Relaxed structures from a DFT study of Be on Al's site in Al2O3 (R-3c)

They can include metastable forms and reference structures, such as a clean host or a free molecule. Learned potentials proposed many of the starting structures, and made any amorphous part.

A periodic cell (Al75BeO114, net moment 1 μB), relaxed in DD-r2SCAN (32.2% exact exchange):
190
Lattice="4.7188 10.8976 -4.2966 7.0782 -9.5354 -4.2966 -11.797 -1.3622 -4.2966" pbc="T T T"
O -0.722 -1.475 -11.814
O 1.638 0.11 -11.807
O -0.913 1.36 -11.817
Al 0.001 -0.004 -10.978
Al -0.002 -2.73 -10.504
Al -2.35 1.368 -10.515
Al 2.356 1.362 -10.5
O -1.637 -5.344 -9.664
O -3.805 -4.085 -9.661
O 0.911 -4.097 -9.669
O -1.639 -2.837 -9.66
O 3.079 -2.839 -9.666
O 0.718 -1.256 -9.669
O 5.44 -1.255 -9.66
O -1.45 -0.001 -9.669
O 3.271 0 -9.662
O -3.99 1.283 -9.685
O 0.718 1.251 -9.668
O 5.444 1.251 -9.66
O -1.636 2.839 -9.67
O 3.082 2.834 -9.667
O -3.804 4.101 -9.671
O 0.914 4.084 -9.666
O -1.633 5.343 -9.666
O -4.001 -1.25 -9.648
Al -4.715 -5.451 -8.831
Al 0.001 -5.462 -8.835
Al -2.352 -1.367 -8.82
Al 2.354 -1.365 -8.83
Al 7.079 -1.363 -8.827
Al 0 2.723 -8.829
Al 4.718 2.727 -8.828
Al -4.723 2.76 -8.834
Al -2.36 6.81 -8.83
Al -4.715 -8.174 -8.358
Al 2.357 -4.09 -8.354
Al -0.003 0 -8.356
Al 9.441 -0.002 -8.352
Al -4.664 0.097 -8.427
Al -2.357 4.089 -8.356
Al 2.361 4.086 -8.351
Al -4.722 8.169 -8.354
Al -2.359 -4.089 -8.35
Al 4.714 -0.001 -8.342
O -5.486 -1.396 -7.661
O -0.905 -9.538 -7.511
O -3.08 -8.285 -7.517
O -5.44 -6.702 -7.519
O -0.725 -6.704 -7.519
O 1.444 -5.454 -7.522
O -3.273 -5.449 -7.512
O -5.438 -4.194 -7.503
O -0.724 -4.2 -7.516
O 3.998 -4.203 -7.525
O -3.092 -2.619 -7.503
O 1.629 -2.617 -7.525
O 6.354 -2.615 -7.517
O -0.918 -1.365 -7.517
O 3.803 -1.365 -7.524
O 8.523 -1.359 -7.51
O -3.073 -0.096 -7.529
O 1.629 -0.112 -7.528
O 6.357 -0.113 -7.523
O -5.437 1.458 -7.514
O -0.725 1.474 -7.521
O 3.996 1.475 -7.523
O 8.711 1.469 -7.515
O -3.277 2.726 -7.523
O 1.44 2.724 -7.525
O 6.164 2.732 -7.528
O -5.446 3.971 -7.517
O -0.724 3.978 -7.518
O 3.999 3.981 -7.522
O 8.718 3.976 -7.525
O -7.803 5.558 -7.515
O -3.082 5.558 -7.517
O 1.638 5.561 -7.515
O -5.631 6.806 -7.516
O -0.915 6.81 -7.512
O -3.079 8.065 -7.509
Al -7.082 -6.807 -6.688
Al -2.357 -6.813 -6.679
Al 2.36 -6.814 -6.686
Al -0.001 -2.727 -6.677
Al 4.714 -2.725 -6.682
Al 9.435 -2.728 -6.678
Al -7.097 1.271 -6.703
Al -2.357 1.368 -6.68
Al 2.355 1.36 -6.687
Al 7.06 1.366 -6.709
Al -4.719 5.443 -6.68
Al 0.001 5.446 -6.677
Al 4.724 5.45 -6.68
Al -2.362 9.535 -6.65
Al -4.717 -2.768 -6.612
Al 2.361 -9.538 -6.203
Al -4.719 -5.464 -6.206
Al 0.001 -5.448 -6.207
Al 4.721 -5.449 -6.208
Al -2.358 -1.362 -6.205
Al 2.357 -1.366 -6.21
Al 7.07 -1.365 -6.205
Al -9.425 2.715 -6.211
Al -4.732 2.713 -6.206
Al 0 2.725 -6.206
Al 4.712 2.72 -6.199
Al -2.362 6.808 -6.202
Al 2.364 6.811 -6.2
Al 7.078 6.833 -6.217
Be -7.105 -1.378 -5.52
O 3.085 -8.066 -5.374
O 0.914 -6.813 -5.377
O 5.636 -6.811 -5.372
O -1.638 -5.558 -5.369
O 3.083 -5.563 -5.375
O 7.808 -5.561 -5.368
O -8.7 -3.971 -5.37
O 0.723 -3.977 -5.369
O 5.448 -3.975 -5.371
O -1.448 -2.724 -5.366
O 3.271 -2.745 -5.406
O -4.003 -1.476 -5.375
O 0.721 -1.474 -5.371
O 5.45 -1.456 -5.365
O -6.364 0.025 -5.37
O -1.637 0.108 -5.368
O 3.059 0.115 -5.401
O -8.52 1.343 -5.371
O -3.809 1.354 -5.372
O 0.904 1.365 -5.372
O 5.646 1.364 -5.382
O -6.357 2.579 -5.366
O -1.64 2.613 -5.373
O 3.061 2.632 -5.403
O -4.001 4.189 -5.373
O 0.719 4.2 -5.371
O 5.441 4.197 -5.369
O -1.447 5.448 -5.369
O 3.274 5.451 -5.366
O 0.724 6.703 -5.368
O 5.445 6.701 -5.369
O 3.087 8.284 -5.367
O 0.917 9.534 -5.367
O -4.009 -3.983 -5.349
O -6.183 -2.674 -5.345
O -8.665 -1.472 -5.323
Al 4.722 -8.174 -4.541
Al -2.351 -4.087 -4.525
Al 2.365 -4.082 -4.538
Al -9.439 -0.002 -4.529
Al -4.717 -0.004 -4.532
Al 0.007 0.001 -4.53
Al 4.643 0 -4.472
Al -2.363 4.084 -4.535
Al 2.359 4.086 -4.535
Al 4.729 8.176 -4.537
Al 2.361 -6.805 -4.063
Al 4.719 -2.72 -4.065
Al -7.081 1.363 -4.06
Al -2.356 1.358 -4.057
Al 2.361 1.373 -4.069
Al -0.001 5.446 -4.055
Al 4.709 5.442 -4.051
Al -4.716 -2.725 -4.021
Al 0.016 -2.721 -4.048
O 3.991 -1.288 -3.309
O 3.997 1.289 -3.328
O 1.638 -5.336 -3.225
O -0.91 -4.084 -3.218
O 3.809 -4.094 -3.232
O -3.078 -2.832 -3.215
O 1.652 -2.825 -3.22
O -5.443 -1.256 -3.206
O -0.715 -1.252 -3.218
O -3.273 -0.006 -3.223
O 1.46 0.008 -3.214
O -5.442 1.243 -3.227
O -0.72 1.249 -3.221
O -3.082 2.829 -3.224
O 1.632 2.839 -3.225
O -0.914 4.084 -3.222
O 3.806 4.076 -3.217
O 1.636 5.34 -3.221
Al -2.349 -1.359 -2.38
Al 2.459 -1.324 -2.405
Al 0.003 2.722 -2.387
Al 0.022 -0.011 -1.91
O 0.935 -1.356 -1.064
O -1.629 -0.112 -1.073
O 0.728 1.469 -1.071

A periodic cell (Al75BeO114, charge -1), relaxed in DD-r2SCAN (32.2% exact exchange):
190
Lattice="4.7188 10.8976 -4.2966 7.0782 -9.5354 -4.2966 -11.797 -1.3622 -4.2966" pbc="T T T"
O -0.726 -1.474 -11.815
O 1.635 0.108 -11.809
O -0.917 1.362 -11.813
Al -0.003 -0.002 -10.971
Al -0.005 -2.726 -10.503
Al -2.361 1.363 -10.5
Al 2.358 1.362 -10.489
O -1.638 -5.339 -9.664
O -3.807 -4.087 -9.665
O 0.909 -4.09 -9.669
O -1.64 -2.835 -9.665
O 3.075 -2.839 -9.674
O -3.999 -1.254 -9.664
O 0.719 -1.257 -9.67
O 5.445 -1.253 -9.671
O -1.45 -0.004 -9.671
O 3.275 -0.003 -9.674
O -3.997 1.252 -9.666
O 0.718 1.25 -9.674
O 5.446 1.251 -9.671
O -1.638 2.841 -9.674
O 3.082 2.838 -9.674
O -3.806 4.09 -9.669
O 0.91 4.091 -9.671
O -1.638 5.343 -9.669
Al -4.721 -5.449 -8.83
Al -0.002 -5.45 -8.828
Al -2.361 -1.358 -8.826
Al 2.356 -1.357 -8.826
Al 7.074 -1.366 -8.826
Al -4.724 2.725 -8.834
Al 0.005 2.723 -8.826
Al 4.714 2.719 -8.826
Al -2.36 6.812 -8.828
Al -4.72 -8.173 -8.354
Al -2.361 -4.084 -8.354
Al 2.36 -4.087 -8.358
Al -4.737 -0.008 -8.356
Al 9.434 -0.002 -8.354
Al -2.361 4.085 -8.358
Al -4.72 8.173 -8.354
Al 0.011 0.007 -8.341
Al 4.705 0.006 -8.341
Al 2.359 4.072 -8.341
O 3.813 -1.392 -7.554
O -0.754 1.479 -7.554
O 4.016 3.999 -7.554
O -0.913 -9.535 -7.512
O -3.085 -8.283 -7.512
O -5.443 -6.699 -7.52
O -0.723 -6.699 -7.517
O 1.446 -5.45 -7.52
O -3.274 -5.447 -7.519
O -5.442 -4.194 -7.518
O -0.724 -4.194 -7.517
O 3.998 -4.205 -7.523
O -3.086 -2.613 -7.517
O 1.633 -2.625 -7.521
O 6.36 -2.621 -7.518
O -5.652 -1.354 -7.51
O -0.916 -1.36 -7.516
O 8.523 -1.366 -7.517
O -3.092 -0.112 -7.518
O 1.639 -0.119 -7.53
O 6.353 -0.113 -7.516
O -5.451 1.47 -7.518
O 4 1.479 -7.53
O 8.711 1.471 -7.517
O -3.283 2.725 -7.523
O 1.436 2.725 -7.53
O 6.174 2.726 -7.521
O -5.449 3.976 -7.521
O -0.731 3.983 -7.521
O 8.713 3.978 -7.52
O -7.805 5.557 -7.518
O -3.085 5.557 -7.52
O 1.638 5.559 -7.516
O -5.635 6.809 -7.52
O -0.912 6.809 -7.518
O -3.082 8.061 -7.517
Al -7.079 -6.808 -6.684
Al -2.361 -6.809 -6.675
Al 2.362 -6.813 -6.684
Al -4.725 -2.716 -6.684
Al 0.002 -2.72 -6.678
Al 4.719 -2.726 -6.685
Al 9.432 -2.734 -6.684
Al -7.088 1.356 -6.685
Al -2.362 1.362 -6.685
Al 7.071 1.362 -6.677
Al -4.723 5.446 -6.684
Al 0.001 5.443 -6.678
Al 4.718 5.45 -6.685
Al -2.358 9.534 -6.675
Al 2.358 1.362 -6.527
Al 2.362 -9.539 -6.206
Al 4.723 -5.452 -6.21
Al -4.719 -5.445 -6.206
Al 0 -5.449 -6.204
Al -7.082 -1.362 -6.21
Al -2.354 -1.354 -6.199
Al 2.364 -1.359 -6.219
Al 7.067 -1.361 -6.198
Al -9.438 2.721 -6.21
Al -4.725 2.721 -6.21
Al 0 2.717 -6.219
Al 4.712 2.727 -6.219
Al -2.361 6.81 -6.203
Al 2.362 6.801 -6.199
Al 7.077 6.816 -6.21
O 3.086 -8.065 -5.372
O 0.919 -6.815 -5.377
O 5.632 -6.812 -5.368
O -1.639 -5.555 -5.375
O 3.085 -5.561 -5.372
O 7.8 -5.561 -5.366
O -8.715 -3.976 -5.367
O -3.996 -3.974 -5.368
O 0.722 -3.977 -5.369
O 5.445 -3.98 -5.373
O -6.166 -2.724 -5.367
O -1.447 -2.722 -5.367
O 3.275 -2.738 -5.38
O -8.713 -1.472 -5.354
O -3.997 -1.472 -5.369
O 0.727 -1.473 -5.363
O 5.435 -1.47 -5.365
O -6.358 0.11 -5.366
O -1.633 0.113 -5.365
O 3.108 0.052 -5.446
O -8.526 1.364 -5.354
O -3.811 1.36 -5.373
O 0.85 1.368 -5.446
O 5.629 1.367 -5.363
O -6.358 2.613 -5.367
O -1.65 2.618 -5.38
O 3.118 2.666 -5.446
O -4 4.194 -5.373
O 0.718 4.192 -5.363
O 5.451 4.205 -5.38
O -1.447 5.448 -5.369
O 3.272 5.443 -5.365
O 0.724 6.699 -5.367
O 5.441 6.705 -5.373
O 3.082 8.282 -5.369
O 0.914 9.533 -5.368
Al 4.719 -8.174 -4.532
Al -2.356 -4.089 -4.53
Al 2.361 -4.084 -4.537
Al -9.438 0 -4.512
Al -4.72 0 -4.533
Al 4.631 0.035 -4.549
Al 0.072 0.057 -4.549
Al 2.371 3.994 -4.549
Al -2.36 4.082 -4.537
Al 4.718 8.172 -4.533
Al 2.358 -6.81 -4.061
Al -4.717 -2.726 -4.057
Al 0.001 -2.706 -4.059
Al 4.718 -2.709 -4.066
Al -7.079 1.362 -4.057
Al -2.347 1.354 -4.066
Al 0.015 5.437 -4.059
Al 4.704 5.44 -4.066
Be 2.358 1.362 -3.506
O 1.641 -5.332 -3.226
O -0.912 -4.079 -3.221
O 3.808 -4.082 -3.224
O -3.081 -2.834 -3.22
O 1.638 -2.827 -3.222
O -5.441 -1.253 -3.222
O 3.988 -1.253 -3.215
O -0.707 -1.241 -3.213
O -3.271 -0.002 -3.221
O 1.473 0.048 -3.187
O -5.441 1.25 -3.223
O -0.721 1.257 -3.215
O 3.939 1.252 -3.187
O -3.08 2.828 -3.224
O 1.664 2.785 -3.187
O -0.909 4.08 -3.222
O 3.808 4.081 -3.215
O 1.637 5.318 -3.213
Al -2.35 -1.362 -2.387
Al 2.358 -1.352 -2.388
Al 0.008 2.719 -2.388
Al 0.001 0.002 -1.913
O 0.914 -1.362 -1.069
O -1.637 -0.111 -1.071
O 0.721 1.47 -1.057

A periodic cell (Al75BeO114, charge +1, net moment 2 μB), relaxed in r2SCAN:
190
Lattice="4.7594 10.9914 -4.332 7.1392 -9.6175 -4.332 -11.8986 -1.3739 -4.332" pbc="T T T"
O -0.726 -1.486 -11.913
O 1.656 0.114 -11.91
O -0.923 1.372 -11.912
Al 0 -0.004 -11.074
Al -0.002 -2.752 -10.587
Al -2.375 1.378 -10.592
Al 2.376 1.375 -10.582
O 0.725 -1.264 -9.751
O -4.034 1.279 -9.754
O -1.65 -5.389 -9.74
O -3.838 -4.125 -9.743
O 0.921 -4.128 -9.746
O -1.653 -2.861 -9.739
O 3.108 -2.861 -9.748
O -4.039 -1.278 -9.732
O 5.488 -1.265 -9.743
O -1.466 -0.003 -9.745
O 3.3 0.003 -9.742
O 0.725 1.264 -9.746
O 5.492 1.262 -9.742
O -1.653 2.863 -9.746
O 3.108 2.86 -9.745
O -3.835 4.138 -9.749
O 0.922 4.121 -9.741
O -1.647 5.39 -9.743
Al -4.756 -5.5 -8.903
Al -0.001 -5.497 -8.901
Al -2.365 -1.382 -8.883
Al 2.375 -1.378 -8.911
Al 7.142 -1.376 -8.912
Al -0.004 2.748 -8.907
Al 4.759 2.75 -8.913
Al -4.758 2.782 -8.909
Al -2.377 6.864 -8.901
Al -4.724 0.083 -8.459
Al -4.759 -8.243 -8.419
Al -2.384 -4.122 -8.412
Al 2.377 -4.125 -8.42
Al -0.006 0 -8.426
Al 4.758 -0.004 -8.413
Al 9.524 -0.002 -8.42
Al -2.375 4.125 -8.421
Al 2.381 4.126 -8.417
Al -4.764 8.239 -8.412
O -5.566 -1.413 -7.768
O -0.911 -9.62 -7.575
O -3.104 -8.355 -7.58
O -5.487 -6.756 -7.579
O -0.735 -6.758 -7.577
O -3.306 -5.493 -7.572
O 1.455 -5.499 -7.581
O -5.497 -4.223 -7.569
O -0.732 -4.234 -7.575
O 4.031 -4.237 -7.584
O -3.116 -2.636 -7.567
O 1.645 -2.64 -7.582
O 6.412 -2.641 -7.59
O -0.925 -1.374 -7.577
O 3.833 -1.377 -7.588
O 8.598 -1.372 -7.571
O -3.104 -0.1 -7.589
O 1.642 -0.12 -7.595
O 6.413 -0.113 -7.584
O -5.494 1.479 -7.568
O -0.727 1.488 -7.582
O 4.033 1.49 -7.585
O 8.784 1.476 -7.568
O -3.305 2.749 -7.584
O 1.47 2.746 -7.568
O 6.217 2.757 -7.59
O -5.489 4.007 -7.576
O -0.724 4.01 -7.579
O 4.029 4.012 -7.57
O 8.791 4.009 -7.582
O -7.868 5.607 -7.575
O -3.108 5.61 -7.58
O 1.653 5.611 -7.578
O -5.678 6.866 -7.579
O -0.923 6.87 -7.575
O -3.107 8.142 -7.577
Al 4.758 -2.752 -6.754
Al 2.38 1.347 -6.772
Al 7.122 1.382 -6.768
Al -7.14 -6.865 -6.742
Al -2.384 -6.867 -6.732
Al 2.381 -6.869 -6.741
Al 9.523 -2.751 -6.73
Al -4.788 -2.748 -6.707
Al -0.004 -2.75 -6.733
Al -7.127 1.357 -6.702
Al -2.375 1.377 -6.738
Al -4.758 5.495 -6.736
Al 0.005 5.496 -6.738
Al 4.766 5.504 -6.734
Al -2.38 9.617 -6.704
Al 2.384 -9.619 -6.252
Al -4.76 -5.496 -6.252
Al -0.001 -5.491 -6.25
Al 4.76 -5.497 -6.256
Al -2.386 -1.379 -6.251
Al 2.373 -1.383 -6.264
Al 7.134 -1.398 -6.273
Al -4.755 2.75 -6.251
Al -0.003 2.752 -6.259
Al 4.773 2.758 -6.269
Al -2.379 6.865 -6.251
Al 2.387 6.871 -6.251
Al 7.142 6.892 -6.261
Al -9.516 2.744 -6.249
Be -7.141 -1.393 -5.485
O 3.09 0.119 -5.451
O 3.11 -8.134 -5.415
O 0.92 -6.869 -5.417
O 5.685 -6.87 -5.415
O -1.653 -5.605 -5.409
O 3.109 -5.607 -5.415
O 7.874 -5.611 -5.411
O -8.77 -3.992 -5.421
O -4.048 -4.002 -5.402
O 0.729 -4.008 -5.409
O 5.494 -4.013 -5.417
O 3.299 -2.759 -5.435
O -6.243 -2.699 -5.387
O -1.46 -2.745 -5.409
O -8.723 -1.463 -5.395
O -4.045 -1.48 -5.426
O 0.727 -1.484 -5.413
O 5.493 -1.494 -5.448
O -6.431 0.035 -5.425
O -1.66 0.108 -5.414
O -8.589 1.355 -5.424
O -3.843 1.371 -5.416
O 0.907 1.368 -5.423
O 5.682 1.381 -5.433
O -6.407 2.609 -5.402
O -1.653 2.634 -5.416
O 3.124 2.64 -5.397
O -4.031 4.231 -5.414
O 0.737 4.23 -5.412
O 5.492 4.237 -5.412
O -1.454 5.492 -5.415
O 3.306 5.496 -5.405
O 0.735 6.758 -5.413
O 5.495 6.764 -5.412
O 3.115 8.358 -5.411
O 0.924 9.616 -5.413
Al 4.762 -8.241 -4.578
Al -2.379 -4.118 -4.57
Al 2.381 -4.119 -4.572
Al -9.524 0.002 -4.566
Al -4.753 0 -4.573
Al -0.02 -0.015 -4.573
Al 4.745 -0.027 -4.588
Al -2.38 4.12 -4.573
Al 2.379 4.141 -4.55
Al 4.769 8.25 -4.575
Al 2.383 -6.86 -4.094
Al -4.753 -2.751 -4.067
Al 4.77 -2.757 -4.11
Al 0.014 -2.748 -4.079
Al -7.144 1.383 -4.062
Al -2.379 1.374 -4.087
Al 2.293 1.37 -4.136
Al -0.001 5.491 -4.09
Al 4.758 5.498 -4.082
O 4.011 -1.254 -3.372
O 4.023 1.374 -3.434
O 3.843 -4.118 -3.254
O -3.302 -0.004 -3.25
O -5.49 1.256 -3.252
O 1.644 2.858 -3.254
O 1.653 -5.378 -3.249
O -0.918 -4.118 -3.242
O -3.105 -2.854 -3.245
O 1.67 -2.843 -3.243
O -5.495 -1.264 -3.244
O -0.719 -1.261 -3.243
O 1.476 0.007 -3.238
O -0.724 1.258 -3.25
O -3.109 2.856 -3.248
O -0.922 4.119 -3.248
O 3.842 4.116 -3.233
O 1.652 5.384 -3.243
Al -2.373 -1.371 -2.403
Al 2.463 -1.336 -2.409
Al -0.004 2.747 -2.404
Al 0.013 -0.006 -1.918
O 0.951 -1.359 -1.073
O -1.647 -0.111 -1.08
O 0.735 1.483 -1.081

A periodic cell (Al75BeO114, net moment 1 μB), relaxed in r2SCAN:
190
Lattice="4.7594 10.9914 -4.332 7.1392 -9.6175 -4.332 -11.8986 -1.3739 -4.332" pbc="T T T"
O -0.728 -1.488 -11.91
O 1.652 0.112 -11.905
O -0.923 1.37 -11.912
Al 0.001 -0.004 -11.07
Al -0.001 -2.753 -10.587
Al -2.375 1.376 -10.593
Al 2.377 1.374 -10.584
O -4.027 1.281 -9.754
O -1.651 -5.389 -9.743
O -3.838 -4.124 -9.742
O 0.919 -4.13 -9.747
O -1.652 -2.861 -9.739
O 3.105 -2.863 -9.746
O -4.032 -1.277 -9.733
O 0.725 -1.265 -9.747
O 5.487 -1.265 -9.741
O -1.464 -0.004 -9.745
O 3.299 0.001 -9.741
O 0.723 1.262 -9.747
O 5.491 1.262 -9.74
O -1.651 2.862 -9.749
O 3.107 2.861 -9.746
O -3.837 4.133 -9.75
O 0.92 4.124 -9.746
O -1.649 5.39 -9.746
Al -4.756 -5.501 -8.905
Al 0 -5.507 -8.907
Al -2.365 -1.381 -8.882
Al 2.375 -1.377 -8.903
Al 7.139 -1.375 -8.906
Al -0.001 2.75 -8.905
Al -4.762 2.777 -8.907
Al 4.758 2.752 -8.904
Al -2.379 6.871 -8.906
Al -4.727 0.082 -8.465
Al -4.756 -8.246 -8.423
Al -2.381 -4.123 -8.414
Al 2.377 -4.125 -8.421
Al 0 0.002 -8.421
Al 4.754 -0.001 -8.41
Al 9.522 -0.003 -8.418
Al -2.379 4.125 -8.422
Al 2.38 4.123 -8.418
Al -4.762 8.24 -8.419
O -5.546 -1.411 -7.752
O -0.914 -9.618 -7.57
O -3.107 -8.356 -7.578
O -5.486 -6.76 -7.581
O -0.733 -6.76 -7.579
O -3.303 -5.495 -7.575
O 1.456 -5.5 -7.582
O -5.491 -4.231 -7.569
O -0.73 -4.234 -7.577
O 4.032 -4.24 -7.588
O -3.112 -2.638 -7.565
O 1.644 -2.639 -7.585
O 6.409 -2.642 -7.586
O -0.922 -1.374 -7.576
O 3.834 -1.378 -7.588
O 8.596 -1.373 -7.57
O -3.101 -0.1 -7.589
O 1.646 -0.113 -7.588
O 6.412 -0.115 -7.585
O -5.487 1.479 -7.57
O -0.731 1.487 -7.582
O 4.03 1.489 -7.586
O 8.781 1.476 -7.567
O -3.305 2.75 -7.584
O 1.453 2.747 -7.587
O 6.216 2.758 -7.591
O -5.492 4.007 -7.579
O -0.73 4.012 -7.581
O 4.032 4.017 -7.584
O 8.792 4.007 -7.584
O -7.87 5.606 -7.576
O -3.109 5.607 -7.58
O 1.651 5.611 -7.579
O -5.679 6.865 -7.577
O -0.923 6.87 -7.578
O -3.107 8.135 -7.57
Al -7.156 1.284 -6.754
Al 7.111 1.383 -6.762
Al -7.141 -6.868 -6.744
Al -2.381 -6.87 -6.735
Al 2.38 -6.872 -6.742
Al -4.785 -2.754 -6.703
Al 9.518 -2.753 -6.733
Al 0.001 -2.75 -6.732
Al 4.754 -2.75 -6.744
Al -2.378 1.379 -6.737
Al 2.379 1.371 -6.743
Al -4.759 5.491 -6.737
Al 0 5.495 -6.737
Al 4.764 5.497 -6.737
Al -2.381 9.617 -6.709
Al 2.382 -9.62 -6.251
Al -4.761 -5.497 -6.256
Al -0.001 -5.494 -6.255
Al 4.762 -5.499 -6.259
Al 2.382 -1.375 -6.255
Al 7.123 -1.392 -6.261
Al -9.505 2.738 -6.26
Al -4.773 2.738 -6.253
Al 0.001 2.748 -6.256
Al -2.383 6.867 -6.253
Al 2.384 6.87 -6.251
Al 7.14 6.889 -6.265
Al -2.382 -1.375 -6.248
Al 4.752 2.746 -6.25
Be -7.159 -1.38 -5.578
O 3.112 -8.137 -5.414
O 0.922 -6.871 -5.42
O 5.686 -6.872 -5.415
O -1.654 -5.604 -5.413
O 3.11 -5.612 -5.418
O 7.876 -5.611 -5.414
O -8.774 -4.005 -5.415
O -4.047 -4.004 -5.402
O 0.728 -4.011 -5.412
O 5.495 -4.017 -5.418
O 3.297 -2.772 -5.448
O -6.242 -2.692 -5.391
O -1.459 -2.746 -5.409
O -8.735 -1.484 -5.371
O -4.039 -1.482 -5.42
O 0.73 -1.486 -5.412
O 5.489 -1.486 -5.43
O -6.423 0.037 -5.403
O -1.65 0.109 -5.411
O 3.099 0.115 -5.439
O -8.594 1.356 -5.414
O -3.841 1.368 -5.415
O 0.916 1.375 -5.417
O 5.696 1.38 -5.434
O -6.412 2.606 -5.406
O -1.653 2.635 -5.416
O 3.09 2.654 -5.447
O -4.035 4.226 -5.416
O 0.727 4.235 -5.415
O 5.488 4.234 -5.413
O -1.459 5.494 -5.415
O 3.303 5.498 -5.411
O 0.731 6.761 -5.414
O 5.492 6.76 -5.413
O 3.113 8.355 -5.41
O 0.925 9.616 -5.41
Al 4.764 -8.244 -4.578
Al -2.377 -4.118 -4.569
Al 2.383 -4.12 -4.576
Al -9.518 -0.003 -4.569
Al -4.758 -0.001 -4.57
Al 0.008 0.001 -4.569
Al -2.383 4.119 -4.575
Al 2.381 4.12 -4.573
Al 4.77 8.246 -4.576
Al 4.723 -0.003 -4.5
Al 2.381 -6.863 -4.095
Al 4.762 -2.755 -4.107
Al -4.757 -2.747 -4.067
Al 0.016 -2.745 -4.078
Al -7.141 1.377 -4.088
Al -2.375 1.369 -4.088
Al 2.389 1.377 -4.103
Al 0.001 5.49 -4.09
Al 4.751 5.489 -4.081
O 4.038 1.303 -3.353
O 1.651 -5.382 -3.251
O 3.841 -4.132 -3.259
O 4.026 -1.305 -3.344
O 1.65 2.86 -3.253
O -0.919 -4.118 -3.244
O -3.105 -2.854 -3.245
O 1.667 -2.849 -3.244
O -5.489 -1.266 -3.233
O -0.719 -1.262 -3.242
O -3.3 -0.005 -3.248
O 1.477 0.006 -3.239
O -5.488 1.256 -3.249
O -0.724 1.258 -3.247
O -3.108 2.853 -3.249
O -0.92 4.116 -3.25
O 3.839 4.112 -3.242
O 1.651 5.385 -3.248
Al -2.37 -1.371 -2.402
Al 2.479 -1.337 -2.42
Al 0.006 2.744 -2.409
Al 0.022 -0.011 -1.922
O 0.944 -1.367 -1.071
O -1.645 -0.113 -1.079
O 0.735 1.481 -1.079
